Relaxed structures from a DFT study of an adlayer of CH3 on Si-terminated NbSi2(10-12)

They can include metastable forms and reference structures, such as a clean host or a free molecule. Learned potentials proposed many of the starting structures, and made any amorphous part.

A slab (C18H54Nb27Si60), relaxed in rev-vdW-DF2 with the first 45 atoms held:
159
Lattice="14.3393 0 0 -4.658 10.7008 0 0 0 25" pbc="T T F"
Si 10.837 1.617 6
Si 6.56 2.243 6.037
Si -0.275 5.184 6
Si 9.787 5.81 6.037
Si 2.952 8.751 6
Si -1.325 9.377 6.037
Si 13.782 0.504 6.487
Si 2.67 4.071 6.487
Si 5.897 7.638 6.487
Nb 8.364 0.541 6.881
Si 4.105 1.081 6.863
Nb 11.592 4.108 6.881
Si 7.332 4.648 6.863
Nb 0.479 7.674 6.881
Si 10.559 8.215 6.863
Nb 0.284 2.986 7.313
Nb 3.511 6.553 7.313
Nb 6.738 10.12 7.313
Nb 1.702 0.082 7.744
Nb 4.929 3.648 7.744
Nb 8.156 7.215 7.744
Si 9.119 3.031 7.763
Si -1.993 6.598 7.763
Si 1.234 10.165 7.763
Si 12.238 1.901 8.138
Si 1.126 5.468 8.138
Si 4.353 9.035 8.138
Si 6.803 2.023 8.588
Si 2.526 2.649 8.626
Si 10.03 5.59 8.588
Si 5.753 6.216 8.626
Si -1.082 9.157 8.588
Si 8.981 9.783 8.626
Si 9.748 0.911 9.076
Si -1.364 4.478 9.076
Si 1.863 8.045 9.076
Nb 4.331 0.947 9.47
Si 0.071 1.487 9.451
Nb 7.558 4.514 9.47
Si 3.298 5.054 9.451
Nb 10.785 8.081 9.47
Si 6.525 8.621 9.451
Nb 10.589 3.393 9.901
Nb -0.523 6.96 9.901
Nb 2.704 10.526 9.901
Nb 12.007 0.508 10.344
Si 5.083 3.432 10.316
Nb 0.897 4.057 10.305
Nb 4.124 7.627 10.251
Si -2.771 10.573 10.341
Si 8.323 7.03 10.355
Si 8.163 2.322 10.686
Si 0.34 9.426 10.7
Si 11.424 5.825 10.767
Si 2.76 2.443 11.21
Si 12.893 3.216 11.218
Si 4.963 10.212 11.207
Si 5.96 6.035 11.295
Si 1.702 6.618 11.268
Si 9.147 9.604 11.323
Si -2.212 8.423 11.692
Si 5.693 1.334 11.826
Si 8.917 4.936 11.756
Nb 0.392 1.423 11.899
Nb 3.572 4.974 11.941
Nb 6.702 8.498 11.946
Si 10.298 1.828 11.96
Si -0.603 5.467 12.225
Si 2.54 8.98 12.206
Nb 6.536 3.776 12.421
Nb 3.375 0.093 12.52
Nb 9.843 7.329 12.49
Nb 8.033 0.927 12.819
Si 4.273 7.351 12.841
Nb 0.021 8.098 12.812
Si 12.456 1.62 12.926
Nb 11.074 4.206 12.932
Si 4.161 2.795 13.149
H 1.518 2.452 13.34
Si 7.432 6.393 13.285
Si -3.712 9.972 13.265
H 7.69 9.421 13.543
Si 1.537 4.918 13.612
Si -2.208 6.521 13.647
H -0.19 3.113 13.666
Si 1.161 10.335 13.659
Si 4.889 9.495 13.775
C 0.871 3.142 13.941
H 11.554 0.163 14.149
C 6.778 9.767 14.116
Si 8.229 3.162 14.296
C -1.389 9.374 14.4
H 5.758 4.276 14.534
H 2.778 1.263 14.69
H 10.192 4.949 14.722
H -0.548 8.665 14.729
H -2.295 8.82 14.661
C 3.545 2.053 14.811
C 9.685 7.618 14.807
H 8.083 0.559 14.908
Si 12.089 2.672 15.031
H 0.95 2.788 14.972
H 8.863 8.305 15.036
C 6.514 3.652 15.066
H 4.203 6.013 15.139
C 6.924 6.582 15.118
H 6.974 9.401 15.132
C -4.205 10.511 15.063
H 0.688 0.877 15.167
C 9.472 4.259 15.238
H 5.877 6.312 15.238
H -1.274 10.148 15.172
H 9.056 10.395 15.224
C 8.445 1.551 15.283
H 9.456 6.682 15.321
H 10.556 8.017 15.334
H 4.338 1.656 15.446
H 6.009 2.741 15.394
H 3.036 2.858 15.357
H 7.039 7.636 15.375
H 9.484 1.406 15.549
C -1.872 6.47 15.54
H 1.306 8.018 15.631
H 3.414 8.562 15.61
C 4.413 9.008 15.582
C 1.234 10.536 15.583
H -0.89 6.01 15.681
H -0.384 4.204 15.816
H 8.859 4.998 15.771
H 5.992 0.885 15.878
H 7.502 6.032 15.866
H -3.678 9.958 15.855
H 9.999 3.687 16.009
H 6.759 4.25 15.953
Si 1.928 5.617 15.987
H 11.716 5.843 16.041
H -1.866 7.447 16.04
H 5.121 8.262 15.964
H 2.119 10.019 15.968
H 10.883 0.543 16.084
C 3.801 5.608 16.074
H 0.361 10.119 16.098
H 7.856 1.685 16.202
C -1.01 3.418 16.233
H 4.179 4.583 16.2
H 4.436 9.874 16.262
C 11.474 1.415 16.366
C 1.326 7.333 16.491
H -0.376 2.641 16.683
H 12.408 1.035 16.812
H 4.155 6.212 16.925
H 0.317 7.306 16.923
H -1.611 3.857 17.049
H 10.939 1.954 17.166
H 2.007 7.759 17.246
H 1.723 3.447 17.332
C 1.535 4.519 17.495
H 0.522 4.636 17.895
H 2.247 4.859 18.267

A slab (C18H54Nb27Si60), relaxed in rev-vdW-DF2 with the first 45 atoms held:
159
Lattice="14.3393 0 0 -4.658 10.7008 0 0 0 25" pbc="T T F"
Si 10.837 1.617 6
Si 6.56 2.243 6.037
Si -0.275 5.184 6
Si 9.787 5.81 6.037
Si 2.952 8.751 6
Si -1.325 9.377 6.037
Si 13.782 0.504 6.487
Si 2.67 4.071 6.487
Si 5.897 7.638 6.487
Nb 8.364 0.541 6.881
Si 4.105 1.081 6.863
Nb 11.592 4.108 6.881
Si 7.332 4.648 6.863
Nb 0.479 7.674 6.881
Si 10.559 8.215 6.863
Nb 0.284 2.986 7.313
Nb 3.511 6.553 7.313
Nb 6.738 10.12 7.313
Nb 1.702 0.082 7.744
Nb 4.929 3.648 7.744
Nb 8.156 7.215 7.744
Si 9.119 3.031 7.763
Si -1.993 6.598 7.763
Si 1.234 10.165 7.763
Si 12.238 1.901 8.138
Si 1.126 5.468 8.138
Si 4.353 9.035 8.138
Si 6.803 2.023 8.588
Si 2.526 2.649 8.626
Si 10.03 5.59 8.588
Si 5.753 6.216 8.626
Si -1.082 9.157 8.588
Si 8.981 9.783 8.626
Si 9.748 0.911 9.076
Si -1.364 4.478 9.076
Si 1.863 8.045 9.076
Nb 4.331 0.947 9.47
Si 0.071 1.487 9.451
Nb 7.558 4.514 9.47
Si 3.298 5.054 9.451
Nb 10.785 8.081 9.47
Si 6.525 8.621 9.451
Nb 10.589 3.393 9.901
Nb -0.523 6.96 9.901
Nb 2.704 10.526 9.901
Nb 12.011 0.473 10.257
Si 5.096 3.436 10.324
Nb 0.891 4.088 10.343
Si 8.301 7.003 10.323
Nb 4.127 7.647 10.347
Si -2.788 10.562 10.351
Si 8.211 2.311 10.66
Si 11.42 5.885 10.693
Si 0.313 9.417 10.704
Si 2.739 2.421 11.229
Si 12.863 3.115 11.174
Si 5.972 5.986 11.208
Si 9.231 9.566 11.21
Si 1.724 6.654 11.252
Si 4.949 10.221 11.251
Si 5.672 1.352 11.783
Si -2.172 8.457 11.797
Nb 3.557 4.903 11.894
Si 8.897 4.918 11.87
Nb 6.783 8.51 11.934
Nb 0.262 1.381 11.971
Si 2.474 9.067 12.123
Si 10.393 1.908 12.152
Si -0.765 5.475 12.214
Nb 9.796 7.343 12.397
Nb 3.365 0.189 12.465
Nb 6.598 3.706 12.46
Si 12.362 0.281 12.74
Nb 7.974 0.936 12.768
Nb 11.237 4.455 12.79
Si 1.361 4.094 12.907
Nb 0.124 8.022 12.883
Si 4.539 7.926 13.085
Si 7.34 6.348 13.274
Si -3.702 9.942 13.312
Si 4.082 2.853 13.357
H 4.833 5.486 13.564
Si 1.044 10.382 13.647
Si 12.367 2.359 13.69
Si 8.943 3.204 13.668
H 3.049 5.973 13.664
H 0.722 1.6 13.918
C 4.104 6.272 13.888
H 7.037 8.701 13.97
C 0.755 2.721 14.083
C 7.219 9.799 14.127
Si -2.761 6.669 14.173
H 9.614 0.676 14.322
Si 0.63 5.775 14.326
H 1.775 8.207 14.368
H -0.18 3.076 14.532
H 9.103 7.845 14.452
H -0.87 8.524 14.664
H 6.349 10.166 14.677
C 3.234 0.439 14.772
C 6.415 3.77 14.763
H 8.067 9.81 14.81
H 1.461 2.734 14.916
H 11.213 4.154 14.931
C 9.862 7.189 14.933
H 7.914 0.705 14.97
H 2.324 0.976 15.033
H 4.155 6.204 14.982
C 1.508 7.341 15.018
Si 4.274 9.095 15.036
C 8.933 0.248 15.1
H 5.575 4.372 15.108
C -1.541 7.762 15.139
H 6.297 2.749 15.157
H 9.365 6.272 15.242
C 7.016 6.568 15.189
C -4.062 10.091 15.237
H 4.038 0.968 15.275
C 3.695 3.194 15.258
H 7.273 4.191 15.271
C 11.635 5.118 15.3
H 2.474 6.947 15.34
H -1.483 10.167 15.259
H 3.56 4.278 15.374
H 5.965 6.375 15.412
H 0.469 0.453 15.469
H 7.244 7.597 15.5
C 12.37 1.889 15.576
C 9.159 3.229 15.598
H -1.694 4.9 15.628
H 9.404 9.565 15.624
C 1.253 10.431 15.587
H 2.81 2.701 15.658
H -2.165 8.43 15.747
H 11.493 1.27 15.805
H 13.256 1.302 15.84
H 7.594 5.906 15.844
H 10.153 7.742 15.833
H 10.112 2.778 15.892
H 4.509 2.887 15.923
H -0.97 7.165 15.853
H 0.981 7.718 15.901
H -3.22 9.769 15.857
H 2.137 9.873 15.915
H 6.008 0.76 15.968
H 9.159 4.255 15.99
H 9.278 0.655 16.061
H 8.347 2.689 16.098
C 0.423 5.042 16.108
H 0.386 9.969 16.076
H 12.339 2.775 16.226
H -0.069 4.071 16.223
H 11.01 5.335 16.179
H 1.474 4.902 16.422
H -0.032 5.746 16.821
C 4.257 8.426 16.813
H 4.264 7.33 16.873
H 5.175 8.792 17.306
H 3.398 8.802 17.392

A slab (C18H54Nb27Si60), relaxed in rev-vdW-DF2 with the first 45 atoms held:
159
Lattice="14.3393 0 0 -4.658 10.7008 0 0 0 25" pbc="T T F"
Si 10.837 1.617 6
Si 6.56 2.243 6.037
Si -0.275 5.184 6
Si 9.787 5.81 6.037
Si 2.952 8.751 6
Si -1.325 9.377 6.037
Si 13.782 0.504 6.487
Si 2.67 4.071 6.487
Si 5.897 7.638 6.487
Nb 8.364 0.541 6.881
Si 4.105 1.081 6.863
Nb 11.592 4.108 6.881
Si 7.332 4.648 6.863
Nb 0.479 7.674 6.881
Si 10.559 8.215 6.863
Nb 0.284 2.986 7.313
Nb 3.511 6.553 7.313
Nb 6.738 10.12 7.313
Nb 1.702 0.082 7.744
Nb 4.929 3.648 7.744
Nb 8.156 7.215 7.744
Si 9.119 3.031 7.763
Si -1.993 6.598 7.763
Si 1.234 10.165 7.763
Si 12.238 1.901 8.138
Si 1.126 5.468 8.138
Si 4.353 9.035 8.138
Si 6.803 2.023 8.588
Si 2.526 2.649 8.626
Si 10.03 5.59 8.588
Si 5.753 6.216 8.626
Si -1.082 9.157 8.588
Si 8.981 9.783 8.626
Si 9.748 0.911 9.076
Si -1.364 4.478 9.076
Si 1.863 8.045 9.076
Nb 4.331 0.947 9.47
Si 0.071 1.487 9.451
Nb 7.558 4.514 9.47
Si 3.298 5.054 9.451
Nb 10.785 8.081 9.47
Si 6.525 8.621 9.451
Nb 10.589 3.393 9.901
Nb -0.523 6.96 9.901
Nb 2.704 10.526 9.901
Nb 11.993 0.54 10.347
Si 5.085 3.431 10.342
Nb 0.907 4.038 10.274
Nb 4.121 7.612 10.263
Si -2.792 10.578 10.342
Si 8.329 7.004 10.354
Si 8.132 2.309 10.715
Si 11.434 5.829 10.711
Si 0.33 9.446 10.684
Si 12.899 3.192 11.111
Si 1.734 6.628 11.198
Si 4.981 10.228 11.188
Si 2.762 2.436 11.257
Si 6.004 6.023 11.277
Si 9.14 9.603 11.308
Si -2.189 8.453 11.738
Si 8.964 4.855 11.802
Si 5.651 1.322 11.923
Nb 0.339 1.419 11.937
Nb 3.568 4.958 11.951
Nb 6.734 8.51 11.973
Si 10.189 1.904 12.081
Si -0.71 5.437 12.094
Si 2.473 9.015 12.173
Nb 6.564 3.77 12.433
Nb 9.876 7.297 12.417
Nb 3.323 0.139 12.503
Nb 0.058 7.964 12.736
Nb 7.989 0.811 12.83
Si 1.281 4.349 12.846
Si 4.389 7.538 12.784
Si 12.365 1.725 12.855
Nb 11.36 4.378 12.907
Si 4.139 2.79 13.31
Si 7.501 6.393 13.283
Si -3.773 9.966 13.273
H 7.694 9.604 13.528
H 1.341 1.946 13.703
Si 1.014 10.224 13.704
Si 4.963 9.626 13.842
Si -2.323 6.667 13.852
H -0.298 2.728 14.043
C 0.797 2.914 14.001
H 3.474 5.283 13.982
C 3.806 6.354 14.154
C 6.822 9.894 14.183
H 11.646 0.284 14.322
Si 8.205 2.951 14.292
H 9.692 4.936 14.365
H 10.515 3.286 14.625
H 5.916 4.334 14.565
H 9.572 7.491 14.629
H -0.709 8.528 14.648
H 2.927 6.787 14.656
C 2.994 0.178 14.836
C 9.663 3.955 14.886
H 4.613 6.273 14.893
H 0.097 6.904 14.857
C -0.877 7.439 14.893
H 8.05 0.407 15.04
H 1.139 3.012 15.035
C 10.598 7.286 15.025
H 14.073 0.501 15.123
H 2.156 0.812 15.146
C 6.645 3.688 15.109
Si -1.625 4.018 15.099
C 9.817 10.181 15.062
C 3.794 2.975 15.211
C 7.388 6.56 15.21
H 7.032 9.429 15.153
H 9 9.482 15.25
H -1.855 9.892 15.282
H 3.864 0.575 15.354
C 8.389 1.403 15.407
H 7.6 7.612 15.444
H 2.759 2.737 15.453
H 6.093 2.852 15.534
H 3.992 4.011 15.519
H 6.398 6.323 15.621
H -3.455 8.171 15.597
C 4.588 8.969 15.632
C 1.188 10.179 15.626
H 9.433 1.279 15.72
H 0.582 5.255 15.667
H 10.448 6.442 15.719
H 4.398 2.316 15.847
H 8.13 5.957 15.751
H 3.589 8.542 15.773
H 7.014 4.316 15.928
H 5.319 8.189 15.887
H 2.119 9.672 15.902
H -3.789 10.062 15.868
H 9.737 4.133 15.97
H -1.16 7.503 15.952
H 5.865 0.482 16.077
H 11.34 2.087 16.141
H 0.358 9.627 16.087
C -0.232 4.753 16.214
H 7.765 1.57 16.299
C 12.162 2.751 16.438
H 4.72 9.789 16.357
H 13.035 2.119 16.674
H 0.193 3.937 16.818
H -0.714 5.464 16.905
H 11.878 3.261 17.375
Si 1.84 6.506 17.457
H 2.959 4.259 17.887
H -0.079 8.009 18.237
C 2.415 5.003 18.486
C 0.565 7.236 18.683
H 1.62 4.504 19.061
H 3.139 5.409 19.221
H -0.055 6.492 19.208
H 1.174 7.746 19.456
